Relaxed structures from a DFT study of gaseous Mg(SH); name: (sulfanyl)magnesium

They can include metastable forms and fragments. An ion may have rearranged or come apart. Learned potentials proposed many of the starting structures.

The neutral form of Mg(SH) (1 H, 1 Mg and 1 S atoms, doublet), relaxed in ωB97X-D3(BJ):
3
pbc="F F F"
Mg 0.276 0.306 -1.564
S -0.067 0.51 0.708
H -0.209 -0.816 0.856

The cation of Mg(SH) (1 H, 1 Mg and 1 S atoms, charge +1, singlet), relaxed in ωB97X-D3(BJ):
3
pbc="F F F"
Mg 0.26 0.193 -1.525
S -0.059 0.56 0.634
H -0.2 -0.753 0.891

The anion of Mg(SH) (1 H, 1 Mg and 1 S atoms, charge -1, singlet), relaxed in ωB97X-D3(BJ):
3
pbc="F F F"
Mg -0.083 -0.484 1.632
S 0.639 0.405 -0.557
H -0.556 0.079 -1.074
